Relaxed structures: I4/mcm Zr2Ni(101) on I4/mmm Sr2ZnN2(110)

4 cells of Zr2Ni(101) on 3 of Sr2ZnN2(110), with [11-1] along [3-3-1]; the film is strained by −0.9% and −1.9% in the plane and +1.7% along its normal. The learned potential PET-MAD placed the film on the substrate, for up to three pairs of terminations. DFT then relaxed up to 6 Å on each side of the interface, with the rest of the substrate held and the rest of the film rigid, and the same atoms of each slab alone.

The interface (54 N, 24 Ni, 54 Sr, 27 Zn and 48 Zr atoms), relaxed in r2SCAN+rVV10:
207
Lattice="-8.1484 -6.3919 0 8.1484 -6.3919 0 0 0 50.4" pbc="T T F"
Sr -5.431 -8.482 7.735
Sr 0.002 -8.482 7.735
Sr 5.434 -8.482 7.735
Zn -2.72 -6.394 7.675
Zn 2.713 -6.394 7.675
Sr -5.432 -4.3 7.735
Sr 0 -4.3 7.735
Sr 5.433 -4.3 7.735
Zn -0.004 -0.002 7.675
N -0.002 -10.967 7.785
N -2.728 -8.215 7.785
N 2.705 -8.215 7.785
N -2.718 -4.575 7.785
N 2.714 -4.575 7.785
N -0.011 -1.823 7.785
Sr -0.001 -10.768 10.417
Sr -2.718 -8.405 10.418
Sr 2.715 -8.405 10.418
N -5.438 -8.214 10.379
N -0.006 -8.214 10.379
N 5.427 -8.214 10.379
Zn -5.434 -6.392 10.377
Zn -0.001 -6.392 10.377
Zn 5.431 -6.392 10.377
N -5.434 -4.572 10.378
N -0.002 -4.572 10.378
N 5.43 -4.572 10.378
Sr -2.717 -4.376 10.417
Sr 2.715 -4.376 10.417
Sr -0.002 -2.014 10.418
N 0 -10.957 13.111
Sr -5.432 -8.414 13.111
Sr 0 -8.414 13.111
Sr 5.432 -8.414 13.111
N -2.716 -8.218 13.111
N 2.716 -8.218 13.111
Zn -2.716 -6.392 13.111
Zn 2.716 -6.392 13.111
N -2.716 -4.566 13.111
N 2.716 -4.566 13.111
Sr -5.432 -4.37 13.111
Sr 0 -4.37 13.111
Sr 5.432 -4.37 13.111
N 0 -1.826 13.111
Zn 0 0 13.111
Sr 0 -10.761 15.827
Sr -2.716 -8.414 15.827
Sr 2.716 -8.414 15.827
N -5.432 -8.218 15.827
N 0 -8.218 15.827
N 5.432 -8.218 15.827
Zn -5.432 -6.392 15.827
Zn 0 -6.392 15.827
Zn 5.432 -6.392 15.827
N -5.432 -4.566 15.827
N 0 -4.566 15.827
N 5.432 -4.566 15.827
Sr -2.716 -4.37 15.827
Sr 2.716 -4.37 15.827
Sr 0 -2.022 15.827
N 0 -10.957 18.544
Sr -5.432 -8.414 18.544
Sr 0 -8.414 18.544
Sr 5.432 -8.414 18.544
N -2.716 -8.218 18.544
N 2.716 -8.218 18.544
Zn -2.716 -6.392 18.544
Zn 2.716 -6.392 18.544
N -2.716 -4.566 18.544
N 2.716 -4.566 18.544
Sr -5.432 -4.37 18.544
Sr 0 -4.37 18.544
Sr 5.432 -4.37 18.544
N 0 -1.826 18.544
Zn 0 0 18.544
Sr 0 -10.761 21.26
Sr -2.716 -8.414 21.26
Sr 2.716 -8.414 21.26
N -5.432 -8.218 21.26
N 0 -8.218 21.26
N 5.432 -8.218 21.26
Zn -5.432 -6.392 21.26
Zn 0 -6.392 21.26
Zn 5.432 -6.392 21.26
N -5.432 -4.566 21.26
N 0 -4.566 21.26
N 5.432 -4.566 21.26
Sr -2.716 -4.37 21.26
Sr 2.716 -4.37 21.26
Sr 0 -2.022 21.26
N 0 -10.957 23.976
Sr -5.432 -8.414 23.976
Sr 0 -8.414 23.976
Sr 5.432 -8.414 23.976
N -2.716 -8.218 23.976
N 2.716 -8.218 23.976
Zn -2.716 -6.392 23.976
Zn 2.716 -6.392 23.976
N -2.716 -4.566 23.976
N 2.716 -4.566 23.976
Sr -5.432 -4.37 23.976
Sr 0 -4.37 23.976
Sr 5.432 -4.37 23.976
N 0 -1.826 23.976
Zn 0 0 23.976
Sr 0.034 -10.785 26.628
N -5.431 -4.608 26.642
Sr 2.722 -4.426 26.56
Sr -2.712 -8.408 26.653
Sr 2.691 -8.368 26.705
N -5.433 -8.286 26.716
N -0.012 -8.251 26.696
N 5.385 -8.244 26.71
Zn -5.413 -6.447 26.707
Zn -0.038 -6.404 26.725
Zn 5.434 -6.4 26.73
N 0.015 -4.56 26.687
N 5.473 -4.55 26.68
Sr -2.726 -4.411 26.661
Sr -0.023 -2.022 26.692
Sr -5.398 -4.467 29.223
Sr -0.082 -8.315 29.336
Sr 5.714 -4.482 29.286
Sr 2.742 -2.154 29.341
Sr 5.377 -8.338 29.357
Zn -2.725 -6.517 29.395
Sr -0.164 -4.502 29.351
N -0.106 -1.902 29.402
Zn -0.036 -0.031 29.412
N 2.54 -8.284 29.532
Zn 2.913 -6.259 29.527
N 0.174 -10.917 29.562
N -2.803 -4.585 29.563
N -2.771 -8.42 29.689
N 1.481 -3.554 31.15
Zr 2.355 -8.164 31.526
Zr 0.214 -1.951 31.504
Zr 0.471 -11.183 31.626
Zr -2.997 -4.889 31.632
Zr -2.856 -8.214 31.785
Zr 4.246 -5.412 32.039
Ni -1.018 -6.295 32.211
Ni 6.648 -6.183 32.211
Ni 2.869 -2.808 32.249
Ni 2.766 -10.548 32.478
Zr 1.293 -5.098 32.454
Zr 5.28 -8.324 32.865
Zr -5.376 -6.816 33.371
Zr -1.358 -10.325 33.859
Zr -1.141 -3.99 34.01
Ni 1.123 -9.492 34.072
Ni -2.823 -6.269 34.108
Zr 2.85 -7.112 34.209
Ni 1.251 -2.768 34.205
Zr -0.303 -7.25 34.443
Ni 5.304 -6.038 34.362
Zr 3.703 -3.749 34.507
Zr -0.352 -0.702 34.468
Zr -4.288 -3.95 34.651
Zr 1.269 -11.339 35.902
Zr -2.795 -8.163 35.972
Zr 1.24 -4.992 35.953
Zr 5.373 -8.23 36.051
Ni -0.364 -9.239 36.244
Ni -4.442 -6.074 36.172
Ni -0.29 -2.835 36.324
Ni 3.75 -5.983 36.389
Zr 2.15 -1.725 36.523
Zr 2.12 -8.238 36.706
Zr -1.925 -5.069 36.672
Zr 6.234 -4.989 36.651
Zr -0.317 -7.092 38.014
Zr -4.391 -3.896 38.014
Zr 3.758 -3.896 38.014
Zr -0.317 -0.701 38.014
Ni -1.919 -9.248 38.354
Ni -5.993 -6.052 38.354
Ni 2.155 -6.052 38.354
Ni -1.919 -2.856 38.354
Zr 0.542 -10.287 38.73
Zr -3.533 -7.091 38.73
Zr 4.616 -7.091 38.73
Zr 0.542 -3.895 38.73
Zr 2.169 -8.203 40.108
Zr -1.906 -5.007 40.108
Zr 6.243 -5.007 40.108
Zr 2.169 -1.811 40.108
Ni -3.469 -9.239 40.448
Ni -7.544 -6.043 40.448
Ni 0.605 -6.043 40.448
Ni -3.469 -2.847 40.448
Zr -1.04 -8.203 40.784
Zr -5.115 -5.007 40.784
Zr 3.034 -5.007 40.784
Zr -1.04 -1.811 40.784
Zr 0.524 -10.272 42.115
Zr -3.55 -7.076 42.115
Zr 4.598 -7.076 42.115
Zr 0.524 -3.88 42.115
Ni 2.956 -9.142 42.394
Ni -1.118 -5.946 42.394
Ni 7.03 -5.946 42.394
Ni 2.956 -2.75 42.394
Zr -2.793 -10.207 42.727
Zr -6.868 -7.011 42.727
Zr 1.281 -7.011 42.727
Zr -2.793 -3.815 42.727

The strained slab of I4/mcm Zr2Ni(101) alone (24 Ni and 48 Zr atoms), relaxed in r2SCAN+rVV10:
72
Lattice="-8.1484 -6.3919 0 8.1484 -6.3919 0 0 0 24" pbc="T T F"
Zr 0.609 -8.266 6.554
Zr -3.466 -5.07 6.554
Zr 4.683 -5.07 6.554
Zr 0.609 -1.874 6.554
Ni 2.943 -9.329 6.914
Ni -1.131 -6.132 6.914
Ni 7.018 -6.132 6.914
Ni 2.943 -2.936 6.913
Zr 1.305 -11.408 7.194
Zr -2.768 -8.212 7.194
Zr 5.38 -8.211 7.194
Zr 1.306 -5.016 7.194
Zr -1.21 -10.287 8.565
Zr -5.284 -7.091 8.565
Zr 2.864 -7.091 8.565
Zr -1.21 -3.895 8.565
Ni 1.213 -9.267 8.852
Ni -2.861 -6.071 8.852
Ni 5.287 -6.071 8.852
Ni 1.213 -2.875 8.852
Zr -0.357 -7.109 9.206
Zr -4.432 -3.913 9.206
Zr 3.717 -3.913 9.206
Zr -0.358 -0.717 9.206
Zr 1.25 -11.378 10.608
Zr -2.824 -8.182 10.607
Zr 5.324 -8.182 10.607
Zr 1.25 -4.986 10.607
Ni -0.341 -9.226 10.974
Ni -4.415 -6.031 10.974
Ni 3.734 -6.03 10.974
Ni -0.341 -2.835 10.974
Zr 2.131 -8.196 11.317
Zr -1.943 -5 11.317
Zr 6.206 -5 11.317
Zr 2.131 -1.804 11.317
Zr -0.32 -7.097 12.679
Zr -4.394 -3.901 12.679
Zr 3.754 -3.901 12.679
Zr -0.32 -0.705 12.679
Ni -1.922 -9.252 13.019
Ni -5.996 -6.057 13.019
Ni 2.152 -6.057 13.019
Ni -1.922 -2.861 13.019
Zr 0.538 -10.291 13.396
Zr -3.536 -7.095 13.396
Zr 4.613 -7.095 13.396
Zr 0.538 -3.899 13.396
Zr 2.165 -8.207 14.774
Zr -1.909 -5.011 14.774
Zr 6.24 -5.011 14.774
Zr 2.165 -1.815 14.774
Ni -3.473 -9.243 15.114
Ni -7.547 -6.048 15.114
Ni 0.602 -6.048 15.114
Ni -3.473 -2.852 15.114
Zr -1.044 -8.207 15.45
Zr -5.118 -5.011 15.45
Zr 3.031 -5.011 15.45
Zr -1.044 -1.815 15.45
Zr 0.521 -10.276 16.78
Zr -3.554 -7.08 16.78
Zr 4.595 -7.08 16.78
Zr 0.521 -3.884 16.78
Ni 2.953 -9.146 17.059
Ni -1.121 -5.95 17.059
Ni 7.027 -5.95 17.059
Ni 2.953 -2.754 17.059
Zr -2.797 -10.211 17.393
Zr -6.871 -7.015 17.393
Zr 1.278 -7.015 17.393
Zr -2.797 -3.819 17.393
